Relaxed structures from a DFT study of Si on N's site in ScAl7N8 (Cm)

They can include metastable forms and reference structures, such as a clean host or a free molecule. Learned potentials proposed many of the starting structures, and made any amorphous part.

A periodic cell (Al56N63Sc8Si, charge +5), relaxed in r2SCAN:
128
Lattice="-10.0372 -6.3218 -0.0035 10.0372 -6.3218 0.0035 0.0141 -6.3218 10.9645" pbc="T T T"
N -2.892 -9.475 0.017
Al 0.07 -9.499 0.004
N 2.073 -9.464 0.019
N -7.759 -6.317 0.014
Sc 0.013 -6.318 0.003
N 2.078 -6.313 0.003
Al 5.011 -6.261 0.011
Sc 0.064 -0.11 0.021
N -2.98 -3.333 0.17
Si -3.422 -5.034 0.81
Al -2.413 -11.053 0.949
Al 7.395 -7.751 0.936
N -0.486 -11.042 0.956
Al 2.421 -11.018 0.983
Al -7.47 -7.991 1.024
N -0.521 -8.01 1.003
N -5.612 -7.849 1.031
Al 2.569 -7.841 0.971
N 4.47 -7.76 1.004
N -5.289 -4.881 0.962
Al 2.571 -4.758 0.961
N 4.447 -4.801 1.001
N -0.332 -4.614 1.018
N -0.735 -1.832 0.996
Al -2.347 -8.097 1.09
Al -1.599 -3.511 1.643
N -3.055 -4.73 2.603
N -3.039 -11.076 2.748
Al 0.015 -14.233 2.775
Al -4.963 -11.068 2.753
Al 0.047 -11.06 2.767
N 1.986 -11.051 2.776
N -8.138 -7.941 2.772
Al -4.96 -7.889 2.771
N -3.053 -7.879 2.778
Al 0.095 -7.944 2.781
N 1.991 -7.915 2.775
Al 5.028 -7.86 2.774
N 6.954 -7.905 2.762
Al 0.2 -4.841 2.802
N 2.035 -4.733 2.802
Al 4.986 -11.076 2.85
N -0.781 -3.239 3.405
N -0.603 -9.5 3.543
N -5.645 -6.33 3.543
N 4.44 -6.309 3.569
N -0.517 -12.664 3.661
Al 2.506 -12.664 3.674
Al -2.432 -12.623 3.684
Al -7.405 -9.491 3.694
N -5.503 -9.468 3.675
Al -2.487 -9.503 3.681
Al 2.592 -9.47 3.697
N 4.535 -9.477 3.688
Al -2.377 -6.341 3.667
N -0.481 -6.348 3.675
Al 2.572 -6.331 3.686
Al 7.355 -9.429 3.805
Sc -0.032 -3.176 5.423
Al 0.047 -12.656 5.527
N 1.989 -12.651 5.502
Sc 5.022 -12.653 5.501
Sc -5.017 -12.637 5.508
N -2.938 -12.649 5.496
N -8.003 -9.476 5.474
Al -4.963 -9.478 5.522
N -3.012 -9.476 5.513
Sc 0.005 -9.486 5.499
N 2.081 -9.492 5.495
N -2.937 -6.305 5.462
Al 0.063 -6.329 5.54
N 2.004 -6.324 5.513
Al 5.009 -9.488 5.582
N 6.969 -9.491 5.579
Al -2.458 -14.208 6.442
Al 2.556 -14.24 6.431
Al -2.452 -11.065 6.41
Al 2.557 -11.065 6.441
Al -7.484 -11.035 6.409
Al -2.456 -7.884 6.439
Al 2.555 -7.92 6.429
N -0.578 -14.167 6.46
N -0.576 -11.171 6.479
Al 7.586 -11.095 6.458
N -5.601 -10.956 6.467
N 4.438 -10.991 6.492
N -5.591 -7.997 6.474
N 4.432 -7.99 6.492
N -0.582 -7.804 6.484
N -0.567 -4.818 6.468
Al 0.06 -14.223 8.218
N 1.949 -14.199 8.24
Al -10.002 -11.07 8.23
N -8.105 -11.059 8.221
Al 0.066 -11.087 8.218
Al 5.077 -11.053 8.24
Al -5 -11.036 8.213
N -3.089 -11.037 8.25
Al -4.973 -7.903 8.221
Al 0.031 -7.894 8.224
N 1.929 -7.908 8.238
Al 5.056 -7.93 8.233
N -3.071 -14.233 8.265
N 1.955 -11.075 8.253
N 6.994 -11.048 8.258
N -3.053 -7.934 8.291
Al -2.442 -12.627 8.921
Al -7.499 -12.64 9.007
N -0.62 -12.649 9.039
N -5.637 -9.474 9.006
N 4.439 -9.486 9.04
Al -2.395 -15.806 9.145
Al 2.516 -15.791 9.08
N -5.578 -12.645 9.09
Al 2.601 -12.64 9.133
N 4.511 -12.643 9.148
Al 7.558 -12.634 9.124
N -0.517 -9.5 9.146
Al 2.573 -9.486 9.093
N -0.574 -6.325 9.091
N -0.486 -15.798 9.154
Al -2.412 -9.513 9.154
Sc 4.903 -15.714 10.92
Al -5.696 -12.714 10.926
Al 0.209 -9.527 10.868
Sc -4.967 -15.8 10.96
N 6.987 -12.582 10.956
N 2.064 -9.462 10.957

A periodic cell (Al56N63Sc8Si, charge +4, atomic moments summing to 0.4 μB), relaxed in r2SCAN:
128
Lattice="-10.0372 -6.3218 -0.0035 10.0372 -6.3218 0.0035 0.0141 -6.3218 10.9645" pbc="T T T"
Sc -4.955 -9.464 0.007
N -2.883 -9.516 0.009
Al 0.093 -9.527 0.01
N 2.094 -9.467 0.02
N -7.76 -6.312 0.022
N 2.051 -6.301 0.006
Al 4.999 -6.244 0.019
N 2.037 -3.135 0
Sc 0.076 -0.117 0.03
N -3.035 -3.292 0.18
Si -3.54 -4.989 0.799
Al 7.375 -7.753 0.941
Al -2.409 -11.055 0.951
N -0.487 -11.063 0.964
Al 2.499 -11.009 1.004
N -0.46 -8.065 1.021
Al -7.464 -7.975 1.018
Al -2.321 -8.015 0.95
N -5.608 -7.833 1.03
Al 2.527 -7.825 0.979
N 4.436 -7.722 1.027
N -5.454 -4.789 1.02
Al 2.565 -4.751 0.956
N 4.436 -4.779 1.004
N -0.368 -4.624 1.014
N -0.753 -1.841 0.997
Al -1.64 -3.53 1.635
N -3.097 -4.713 2.603
N -3.044 -11.081 2.749
N -3.032 -7.876 2.717
Al -4.964 -11.06 2.756
Al 0.051 -11.067 2.768
N 1.981 -11.048 2.789
Al 0.09 -7.958 2.786
N -8.143 -7.939 2.767
Al -4.938 -7.88 2.759
N 1.989 -7.91 2.797
N 6.939 -7.893 2.773
Al 5.013 -7.844 2.787
Al 0.186 -4.845 2.789
N 2.023 -4.726 2.8
Al 0.003 -1.602 2.768
Al 4.949 -11.05 2.882
N -0.799 -3.249 3.4
N -5.644 -6.331 3.549
N -0.599 -9.513 3.554
Al -2.389 -6.348 3.64
N 4.433 -6.29 3.585
N -0.519 -12.675 3.663
Al 2.502 -12.664 3.676
Al -2.434 -12.617 3.694
Al -7.401 -9.485 3.688
N -5.497 -9.457 3.675
Al -2.482 -9.494 3.653
Al 2.579 -9.465 3.713
N 4.52 -9.453 3.718
N -0.488 -6.349 3.674
Al 2.565 -6.323 3.692
Al 7.338 -9.425 3.805
Sc -0.025 -3.192 5.41
N -2.932 -12.658 5.505
Al 0.048 -12.666 5.527
N 1.992 -12.653 5.507
Sc -5.007 -12.642 5.52
N -7.991 -9.483 5.471
Al -4.952 -9.483 5.523
N -3.002 -9.49 5.512
Sc -0.006 -9.489 5.506
N 2.07 -9.49 5.509
Sc -5.015 -6.334 5.497
N -2.935 -6.315 5.452
Al 0.059 -6.333 5.54
N 2.001 -6.324 5.519
Al 5.009 -9.481 5.599
N 6.967 -9.494 5.582
N -0.566 -14.187 6.449
Al 2.563 -14.245 6.428
Al -2.445 -11.088 6.445
Al 2.557 -11.062 6.446
Al -7.474 -11.04 6.416
Al -2.457 -7.895 6.44
Al 2.549 -7.92 6.443
Al -2.448 -14.211 6.46
N -0.569 -11.178 6.474
Al 7.584 -11.101 6.457
N -5.588 -10.959 6.479
N 4.439 -10.993 6.499
N -5.585 -8 6.47
N 4.426 -7.987 6.51
N -0.584 -7.802 6.493
N -0.569 -4.824 6.469
Al -4.967 -14.253 8.242
Al 0.072 -14.235 8.211
N 1.962 -14.208 8.233
Al -9.998 -11.081 8.232
N -8.1 -11.07 8.222
Al -4.975 -11.052 8.231
Al 0.066 -11.096 8.217
Al 5.074 -11.056 8.25
Al -4.976 -7.911 8.222
Al 0.025 -7.9 8.236
N -3.064 -14.259 8.257
N -3.067 -11.09 8.296
N 1.96 -11.07 8.253
N 6.99 -11.068 8.254
N -3.058 -7.943 8.289
N 1.925 -7.908 8.25
N -0.572 -12.661 9.001
Al -7.493 -12.644 9.033
N -5.635 -9.483 8.996
Al -2.389 -15.822 9.147
Al 2.516 -15.8 9.077
Al -2.422 -12.702 9.077
N -5.576 -12.649 9.105
Al 2.583 -12.643 9.144
Al 7.555 -12.645 9.135
Al 2.57 -9.488 9.104
N 4.44 -9.486 9.053
N -0.578 -6.33 9.099
N -0.475 -15.813 9.154
N 4.502 -12.65 9.153
Al -2.428 -9.531 9.168
N -0.526 -9.507 9.152
Sc 4.83 -15.668 10.93
Al -5.643 -12.678 10.948
Al 0.196 -9.536 10.878
Sc -0.036 -12.671 10.962
N 6.972 -12.585 10.962

A periodic cell (Al56N63Sc8Si, charge +5), relaxed in r2SCAN:
128
Lattice="-10.0372 -6.3218 -0.0035 10.0372 -6.3218 0.0035 0.0141 -6.3218 10.9645" pbc="T T T"
Al 0.051 -9.499 0.026
N 1.972 -9.465 0.001
Sc 5.011 -9.475 0.004
Al -5.736 -6.322 0.013
Al 5.05 -6.322 0.022
N 7 -6.322 0.009
N 1.972 -3.179 0.001
Sc 5.011 -3.168 0.003
Al 0.051 -3.145 0.025
Al -2.463 -11.094 0.946
Al 2.557 -7.877 0.942
Al 7.574 -7.872 0.95
Al 2.557 -4.767 0.942
N -0.573 -10.984 0.978
Al 2.495 -10.99 0.993
Al -2.382 -8.114 1.038
Al -7.542 -7.976 0.989
N -0.561 -7.984 0.977
N -5.655 -7.846 0.995
N 4.436 -7.807 0.978
N -5.655 -4.798 0.995
N 4.435 -4.836 0.978
N -0.561 -4.66 0.977
Al -2.382 -4.53 1.037
N -0.573 -1.66 0.977
Al 0.009 -11.036 2.747
Al -5.011 -7.875 2.733
N -3.093 -7.87 2.718
N 1.945 -7.917 2.749
Al 5.035 -7.889 2.74
Al -5.011 -4.769 2.733
N -3.093 -4.774 2.717
Al 5.035 -4.754 2.739
N 1.945 -4.727 2.748
Al 0.009 -1.608 2.747
N -3.08 -11.078 2.772
N 1.903 -11.049 2.773
N -8.134 -7.917 2.769
Al 0.058 -7.91 2.767
N 6.957 -7.888 2.776
Al 0.057 -4.734 2.766
N -5.655 -6.322 3.533
N 4.404 -6.322 3.536
Al 2.508 -12.644 3.625
Al -7.471 -9.484 3.646
N -5.559 -9.472 3.639
Al -2.528 -9.463 3.617
N -0.645 -9.47 3.555
Al 2.566 -9.482 3.65
N 4.478 -9.493 3.642
Al 7.509 -9.503 3.62
Al -2.42 -6.322 3.643
Al 2.519 -6.322 3.624
N -0.646 -3.174 3.554
Al -2.45 -12.644 3.663
N -0.55 -12.644 3.661
N -0.511 -6.322 3.654
Al 0.099 -12.644 5.407
N 6.935 -9.603 5.442
N -3.102 -9.362 5.438
Sc -0.012 -15.783 5.482
N 1.967 -12.644 5.495
N -7.982 -9.467 5.479
Sc -0.013 -9.505 5.482
N 2.055 -9.499 5.482
Al 4.974 -9.543 5.473
Al -5.064 -9.422 5.469
Sc -5.013 -6.322 5.463
N -2.943 -6.322 5.454
Al 0.066 -6.322 5.492
N 2.038 -6.322 5.497
Sc 4.946 -6.322 5.466
N -2.94 -12.643 5.626
Al -2.72 -14.416 6.315
Al -2.72 -10.871 6.315
Al 2.563 -14.228 6.427
Al 2.563 -11.06 6.427
Al 7.587 -11.127 6.418
Al -7.473 -11.03 6.407
Al 2.564 -7.936 6.41
Al -2.45 -7.838 6.415
N -0.564 -7.822 6.448
N -0.565 -4.822 6.448
N -0.713 -14.073 6.524
N -0.713 -11.215 6.524
N 4.419 -10.997 6.479
N -5.545 -10.941 6.462
N -5.618 -7.968 6.475
N 4.492 -8.024 6.466
Al -1.614 -12.644 7.3
N 1.942 -14.205 8.242
N -8.093 -11.056 8.211
Al -5.028 -11.056 8.24
N 1.942 -11.083 8.242
Al 5.065 -11.052 8.224
N 6.982 -11.031 8.227
Al -4.973 -7.913 8.221
N -3.056 -7.934 8.223
Al 0.039 -7.873 8.211
N 1.944 -7.91 8.215
Al 5.009 -7.909 8.243
Al 0.039 -4.771 8.211
Al 0.099 -14.317 8.269
N -3.028 -14.091 8.279
N -3.029 -11.196 8.279
Al 0.099 -10.971 8.27
Al -7.518 -12.643 9.033
N -0.767 -12.644 8.961
N -5.614 -9.487 9.023
N 4.424 -9.478 9.027
N -0.593 -6.322 9.038
Al 2.539 -15.808 9.125
N -5.583 -12.643 9.107
Al 2.619 -12.644 9.144
N 4.517 -12.643 9.139
Al 7.548 -12.644 9.131
Al 2.539 -9.479 9.125
Al -2.409 -15.831 9.156
N -0.516 -15.824 9.151
Al -2.41 -9.456 9.155
N -0.516 -9.463 9.15
Si -2.643 -12.643 9.419
N -7.798 -12.644 10.947
Sc 0.013 -12.644 10.934
N 2.053 -12.644 10.949
N -2.927 -15.824 10.956
Sc -9.953 -12.643 10.956
N -2.928 -9.464 10.956

A periodic cell (Al28N31Sc4Si, charge +5), relaxed in r2SCAN:
64
Lattice="-5.0116 6.3218 5.4805 5.0116 6.3218 -5.4805 -5.0257 6.3218 -5.484" pbc="T T T"
Al 0.019 11.06 -8.157
Al -2.484 9.505 -7.285
N -0.612 9.503 -7.338
Al -2.44 12.642 -7.283
N -0.534 12.641 -7.237
N -2.747 6.322 -5.456
N -3.094 9.44 -5.467
N 2.04 9.49 -5.451
N -3.097 15.849 -5.469
Sc -4.94 6.32 -5.419
Al -0.703 6.319 -5.359
Al -5.032 9.454 -5.449
Sc -0.037 9.554 -5.392
N -2.989 12.641 -5.433
Al -5.035 15.83 -5.448
Al -2.655 10.994 -4.617
Al -2.655 14.292 -4.632
N -5.619 7.964 -4.459
N -5.572 10.952 -4.483
N -5.569 14.331 -4.481
N -5.619 17.321 -4.459
N -0.618 7.879 -4.443
Al -2.504 7.968 -4.448
Al 2.585 8.071 -4.414
N -0.746 11.247 -4.311
Al -1.59 12.644 -3.192
N -3.101 4.685 -2.681
Al 0.019 4.77 -2.694
N 1.931 4.761 -2.686
Al -4.994 7.901 -2.676
Al 0.018 7.871 -2.695
N 1.931 7.88 -2.685
N -3.103 7.953 -2.68
Al -5.073 10.966 -2.733
Al -5.066 14.316 -2.731
Al 0.178 10.968 -2.635
N -3.066 11.218 -2.629
N -3.057 14.059 -2.631
N -0.658 6.321 -1.934
N -5.627 9.458 -1.858
Al -7.606 12.642 -1.865
N -0.301 12.643 -1.911
Al -2.423 3.139 -1.769
N -0.521 3.17 -1.787
Al -2.532 6.32 -1.824
Al -7.499 9.46 -1.805
Al -2.424 9.497 -1.769
N -0.523 9.47 -1.786
N -5.345 12.641 -1.756
Si -3.472 12.64 -1.509
Sc -0.05 6.32 -0.011
N -2.972 9.472 0.03
Al -4.983 6.319 0.052
N -3.048 6.321 0.053
Sc -5.049 9.407 0.087
Al -2.427 4.736 0.937
Al -2.424 7.905 0.937
Al -7.516 10.997 1.031
N -5.63 11.081 1.039
Al -2.428 10.896 1.063
N -5.761 7.715 1.172
N -2.969 4.714 2.754
N -2.965 7.928 2.755
Al -4.828 7.995 2.848

A periodic cell (Al56N63Sc8Si, charge +5), relaxed in r2SCAN:
128
Lattice="-10.0372 -6.3218 -0.0035 10.0372 -6.3218 0.0035 0.0141 -6.3218 10.9645" pbc="T T T"
Sc -5 -9.492 0.006
Al 0.055 -9.492 0.034
N 1.983 -9.46 0.001
Sc 5.037 -9.472 0.009
Sc -9.952 -6.321 0.01
Sc 0.025 -6.321 0.009
Al 5.066 -6.321 0.016
N 7.022 -6.322 0.005
Al 0.056 -3.151 0.034
N 1.983 -3.183 0.001
Al -5.743 -6.321 0.093
Al -2.446 -11.09 0.939
Al 2.577 -7.872 0.941
Al 7.591 -7.874 0.942
Al 2.577 -4.771 0.942
N -0.554 -10.987 0.989
Al 2.5 -10.965 1.009
Al -2.385 -8.112 1.045
Al -7.538 -8 1.005
N -0.57 -7.996 0.994
N -5.657 -7.864 1.017
N 4.455 -7.81 0.97
N -5.657 -4.778 1.017
N 4.455 -4.833 0.97
N -0.57 -4.647 0.994
Al -2.385 -4.529 1.046
N -0.554 -1.655 0.988
N -3.074 -11.07 2.749
N -3.092 -7.873 2.733
N 1.949 -7.922 2.743
Al 5.045 -7.889 2.732
N -3.092 -4.77 2.733
Al 5.044 -4.754 2.732
N 1.948 -4.721 2.743
N 1.905 -11.051 2.78
Al 0.01 -11.042 2.771
N -8.133 -7.914 2.776
Al -5.008 -7.879 2.754
Al 0.059 -7.919 2.775
N 6.964 -7.895 2.753
Al -5.008 -4.764 2.753
Al 0.059 -4.724 2.775
Al 0.01 -1.6 2.771
N -5.66 -6.321 3.544
N 4.394 -6.322 3.509
Al -2.462 -12.643 3.64
Al 2.495 -12.643 3.65
N -5.555 -9.478 3.644
Al -2.517 -9.473 3.622
N -0.636 -9.476 3.579
N 4.483 -9.487 3.647
Al 7.52 -9.493 3.626
Al -2.406 -6.321 3.646
Al 2.511 -6.322 3.609
N -0.636 -3.167 3.579
N -0.553 -12.643 3.697
Al -7.474 -9.485 3.655
Al 2.564 -9.479 3.658
N -0.502 -6.321 3.654
Sc 4.919 -6.322 5.437
Sc -0.033 -15.74 5.519
N -3.007 -12.643 5.509
Al 0.038 -12.643 5.492
N 1.945 -12.643 5.516
N 6.97 -9.556 5.462
N -8 -9.455 5.48
Sc -0.032 -9.546 5.519
N 2.038 -9.509 5.482
Al 5.014 -9.533 5.464
Al -5.024 -9.432 5.461
N -3.068 -9.408 5.458
Sc -4.976 -6.321 5.462
N -2.908 -6.321 5.465
Al 0.066 -6.321 5.489
N 2.031 -6.322 5.485
Al -2.645 -14.317 6.279
Al -2.644 -10.969 6.277
Al 2.596 -14.228 6.417
Al 2.596 -11.058 6.417
Al 7.609 -11.106 6.423
Al -7.498 -11.026 6.383
N -5.589 -10.939 6.428
N 4.448 -8.026 6.43
Al -2.428 -7.858 6.419
Al 2.539 -7.939 6.386
N 4.461 -10.99 6.466
N -5.577 -7.975 6.462
N -0.536 -7.827 6.455
N -0.536 -4.815 6.454
N -0.752 -14.038 6.607
N -0.752 -11.247 6.607
Al -1.618 -12.642 7.691
N 2.033 -14.233 8.226
Al -9.975 -11.083 8.215
N -8.041 -11.064 8.219
N 2.033 -11.054 8.226
Al 5.09 -11.065 8.221
Al -5.046 -10.963 8.156
N 7.012 -11.024 8.233
Al 4.991 -8.003 8.159
Al -4.947 -7.9 8.217
N -3.025 -7.941 8.229
Al 0.062 -7.882 8.219
N 1.997 -7.901 8.223
Al 0.196 -14.287 8.305
N -3.064 -14.066 8.279
N -3.063 -11.223 8.28
Al 0.197 -10.999 8.306
Al -7.557 -12.643 9.049
N -0.397 -12.643 9.002
N -5.589 -9.473 9.031
N 4.448 -9.493 9.035
N -0.548 -6.322 9.047
Al 2.57 -15.801 9.133
Al 2.631 -12.644 9.139
N 4.543 -12.644 9.136
Al 7.578 -12.643 9.133
Al 2.57 -9.486 9.133
Al -2.376 -15.808 9.152
N -0.478 -15.815 9.151
N -5.327 -12.643 9.158
Al -2.376 -9.479 9.152
N -0.477 -9.471 9.151
Si -3.449 -12.645 9.424
N -2.908 -15.82 10.948
N -7.746 -12.643 10.935
N -2.908 -9.467 10.948
N 2.092 -12.643 10.953

A periodic cell (Al28N31Sc4Si, charge +5), relaxed in r2SCAN:
64
Lattice="-5.0116 6.3218 5.4805 5.0116 6.3218 -5.4805 -5.0257 6.3218 -5.484" pbc="T T T"
Al 0.013 10.994 -8.206
N -0.656 9.431 -7.451
Al -2.527 9.422 -7.372
Al -2.457 12.581 -7.355
N -0.568 12.587 -7.341
Al -2.766 15.765 -7.151
Sc -0.014 9.405 -5.535
N -3.063 9.454 -5.516
N -2.982 12.614 -5.536
Al -0.052 12.64 -5.511
N 2.132 9.308 -5.375
N -3.14 15.746 -5.393
Si 2.426 7.575 -4.733
Al -2.45 11.045 -4.622
N -0.558 11.107 -4.558
Al -2.503 14.16 -4.556
N -0.642 7.788 -4.523
Al -2.514 7.929 -4.543
N -5.728 7.982 -4.502
N -5.733 10.849 -4.503
N -5.644 14.248 -4.525
N -5.581 17.296 -4.524
Al -6.639 9.42 -3.707
N 1.993 7.885 -2.933
Al 0.014 4.721 -2.785
N 1.917 4.716 -2.762
Al 0.005 7.828 -2.798
N -3.099 7.899 -2.762
N -3.064 11.018 -2.775
Al 0.009 11.004 -2.795
Al -5.017 14.202 -2.766
N -3.1 4.669 -2.669
Al -4.952 7.785 -2.697
Al -4.94 11.081 -2.727
N -3.099 14.192 -2.727
N -5.777 9.432 -2.057
Al -2.413 12.615 -2.07
N -0.61 6.287 -1.969
Al -7.512 12.597 -1.972
N -0.574 12.587 -1.955
N -0.53 3.115 -1.878
Al -2.496 6.302 -1.903
N -0.467 9.423 -1.856
Al -2.403 9.451 -1.865
N -5.595 12.601 -1.88
Al -2.418 3.091 -1.845
Al 0.089 3.14 -0.131
N -3.109 6.392 -0.094
Sc -5.041 9.455 -0.076
N -2.951 9.501 -0.06
Sc -0.031 6.26 -0.025
Al -0.042 9.422 0.031
Sc -9.971 12.62 -0.03
N -7.834 12.586 -0.045
Al -5.729 12.581 -0.021
Al -2.677 4.89 0.781
N -5.64 7.804 0.935
Al -2.489 7.911 0.892
Al -2.393 10.885 1.019
Al -7.555 10.957 1.015
N -5.67 11.056 0.965
N -3.056 4.62 2.645
N -3.102 7.845 2.69
Al -4.987 7.861 2.675

A periodic cell (Al56N63Sc8Si, charge +5), relaxed in r2SCAN:
128
Lattice="-10.0372 -6.3218 -0.0035 10.0372 -6.3218 0.0035 0.0141 -6.3218 10.9645" pbc="T T T"
Al 0.064 -9.49 -0.001
N 1.998 -9.461 0.01
N -2.9 -9.449 0.011
Sc -9.965 -6.361 0.008
N -7.82 -6.338 0
Al -5.731 -6.331 0.006
Sc 0.028 -6.312 0.009
N 2.076 -6.315 0.008
N 1.957 -3.184 0.019
N -2.879 -3.278 0.145
Al 7.358 -7.7 0.842
Si -2.594 -5.017 0.79
Al -2.43 -11.029 0.942
Al 2.585 -7.882 0.94
N -0.531 -11.007 0.967
Al 2.488 -10.996 0.994
Al -7.505 -7.985 0.999
N -0.52 -7.986 0.999
N -5.636 -7.846 1.013
N 4.503 -7.809 0.958
N -5.653 -4.809 1.002
Al 2.584 -4.761 0.953
N 4.441 -4.803 0.987
N -0.71 -4.614 1.028
N -0.69 -1.75 1.015
Al -2.341 -8.093 1.095
Al -1.604 -3.177 1.819
N -3.015 -4.727 2.594
Al -4.966 -11.078 2.741
N -3.05 -11.092 2.742
N 7.009 -7.975 2.699
Al 5.032 -7.891 2.738
Al -5.016 -4.779 2.728
Al 0.081 -14.163 2.817
Al 0.041 -11.036 2.765
N 1.945 -11.044 2.785
N -8.106 -7.925 2.777
Al -4.986 -7.891 2.758
N -3.072 -7.885 2.772
Al 0.102 -7.945 2.778
N 2.001 -7.929 2.756
Al 0.108 -4.828 2.825
N 1.953 -4.736 2.758
N -0.623 -9.481 3.541
N -5.62 -6.323 3.537
N 4.434 -6.33 3.532
N -0.748 -3.184 3.464
Al -2.424 -12.637 3.67
N -0.52 -12.635 3.678
Al 2.53 -12.632 3.667
Al -7.426 -9.495 3.679
N -5.524 -9.487 3.663
Al -2.501 -9.506 3.674
Al 2.615 -9.489 3.683
N 4.585 -9.499 3.678
Al -2.401 -6.355 3.677
N -0.502 -6.354 3.677
Al 2.553 -6.338 3.656
Al 7.278 -9.482 3.856
N -2.952 -12.659 5.478
Al 0.051 -12.644 5.535
N 1.994 -12.65 5.502
Sc 5.009 -12.644 5.497
N -7.998 -9.481 5.467
Al -4.978 -9.482 5.517
N -3.026 -9.478 5.504
Sc 0.013 -9.484 5.487
N 2.093 -9.486 5.484
Sc 10.015 -9.483 5.467
N -2.947 -6.301 5.467
Al 0.058 -6.329 5.54
N 2.002 -6.321 5.495
Sc 5.006 -6.319 5.489
Al 4.987 -9.488 5.587
N 6.952 -9.488 5.618
Al 2.562 -14.243 6.429
Al -2.464 -11.066 6.396
Al 2.553 -11.061 6.439
Al -7.484 -11.038 6.414
Al -2.467 -7.884 6.431
Al 2.553 -7.916 6.428
Al -2.468 -14.201 6.452
N -0.586 -14.147 6.476
N -0.587 -11.161 6.477
Al 7.577 -11.095 6.47
N -5.601 -10.966 6.467
N 4.426 -10.987 6.498
N -5.591 -8 6.472
N 4.43 -7.978 6.497
N -0.588 -7.808 6.475
N -0.577 -4.821 6.468
Al -4.998 -14.232 8.245
Al 0.068 -14.226 8.227
N 1.954 -14.205 8.239
Al -10 -11.065 8.229
N -8.105 -11.06 8.222
Al 0.063 -11.079 8.21
N 1.943 -11.074 8.249
Al -5.008 -11.039 8.221
N -3.086 -11.035 8.245
Al 5.054 -11.042 8.242
Al -4.988 -7.913 8.23
Al 0.028 -7.878 8.216
N 1.922 -7.908 8.234
N -3.08 -14.219 8.269
N 6.971 -11.03 8.257
N -3.064 -7.917 8.277
Al -2.426 -12.622 8.91
Al -7.507 -12.642 9.026
N -5.627 -9.482 9.036
Al -2.404 -15.794 9.139
N -0.504 -15.796 9.146
Al 2.522 -15.797 9.11
N -5.579 -12.634 9.12
N -0.6 -12.643 9.053
Al 2.592 -12.642 9.124
N 4.494 -12.638 9.133
Al 7.548 -12.612 9.1
Al -2.415 -9.489 9.119
N -0.527 -9.491 9.127
Al 2.538 -9.489 9.105
N 4.41 -9.476 9.056
N -0.591 -6.318 9.078
N 6.96 -12.529 10.92
Sc -5.025 -9.513 10.944
Al 0.111 -9.489 10.866
Sc -4.965 -15.788 10.958
Al 4.999 -12.594 10.952

A periodic cell (Al28N31Sc4Si, charge +4, atomic moments summing to 0.4 μB), relaxed in r2SCAN:
64
Lattice="-5.0116 6.3218 5.4805 5.0116 6.3218 -5.4805 -5.0257 6.3218 -5.484" pbc="T T T"
Al 0.042 11.003 -8.179
N -0.62 9.429 -7.437
Al -2.489 9.461 -7.38
Al -2.424 12.644 -7.322
N -0.517 12.584 -7.291
Al -2.657 15.847 -7.183
Al -4.843 9.53 -5.625
N -2.809 6.334 -5.473
Sc -0.123 9.426 -5.495
N -2.924 9.52 -5.513
N -2.99 12.629 -5.505
Al -5.034 15.741 -5.458
N 2.12 9.2 -5.386
N -3.114 15.791 -5.414
Si 1.716 7.367 -5.05
N 0.003 7.573 -4.587
Al -2.431 11.11 -4.564
Al -2.488 14.193 -4.582
N -5.086 8.023 -4.464
Al -3.057 7.957 -4.502
N -5.773 10.748 -4.504
N -0.55 11.134 -4.508
N -5.644 14.258 -4.525
N -5.565 17.268 -4.488
Al 0.04 4.743 -2.78
Al -5.012 11.01 -2.76
N -3.109 11.028 -2.762
Al -5.003 14.201 -2.771
N -3.1 14.248 -2.795
N 1.941 4.75 -2.724
Al 0.133 7.841 -2.709
N 2.062 7.952 -2.728
Al -0.013 11.054 -2.742
N -3.076 4.687 -2.633
Al -4.826 7.788 -2.569
N -2.969 7.893 -2.648
N -5.752 9.39 -2.077
Al -7.543 12.649 -1.967
Al -2.552 12.669 -1.984
N -0.513 3.144 -1.86
N -0.556 6.299 -1.933
N -0.485 9.446 -1.855
N -5.641 12.581 -1.917
N -0.671 12.632 -1.948
Al -2.414 3.086 -1.825
Al -2.426 6.282 -1.828
Al -2.384 9.495 -1.826
Sc -5.039 9.487 -0.068
Sc -0.045 6.232 0.033
Al -4.999 6.31 0.018
N -3.05 6.322 -0.014
N -2.948 9.529 -0.021
Al -5.813 12.559 -0.044
Sc -0.02 12.583 -0.038
Al -2.624 4.79 0.918
N -5.61 7.819 0.928
Al -2.49 7.918 0.913
Al -7.57 10.962 1.049
Al -2.389 10.956 1.044
N -5.7 11.06 0.986
Al -1.609 2.58 1.607
N -3.127 4.726 2.743
Al -5.016 7.883 2.692
N -3.118 7.895 2.715
